Relaxed crystal structures

PtSnS (P213), relaxed in r2SCAN+rVV10:
{"group": "P2_13", "cell": {"a": 6.138}, "sites": [["Pt", "4a", 0.0108, 0.0108, 0.0108], ["Sn", "4a", 0.3803, 0.3803, 0.3803], ["S", "4a", 0.6188, 0.6188, 0.6188]]}

HgSnS (P21/m), relaxed in r2SCAN+rVV10:
{"group": "P2_1/m", "cell": {"a": 6.29, "b": 3.923, "c": 7.184, "beta": 112.18}, "sites": [["Hg", "2e", 0.072, 0.25, 0.3725], ["Sn", "2e", 0.2454, 0.25, 0.005], ["S", "2e", 0.5005, 0.25, 0.7837]]}
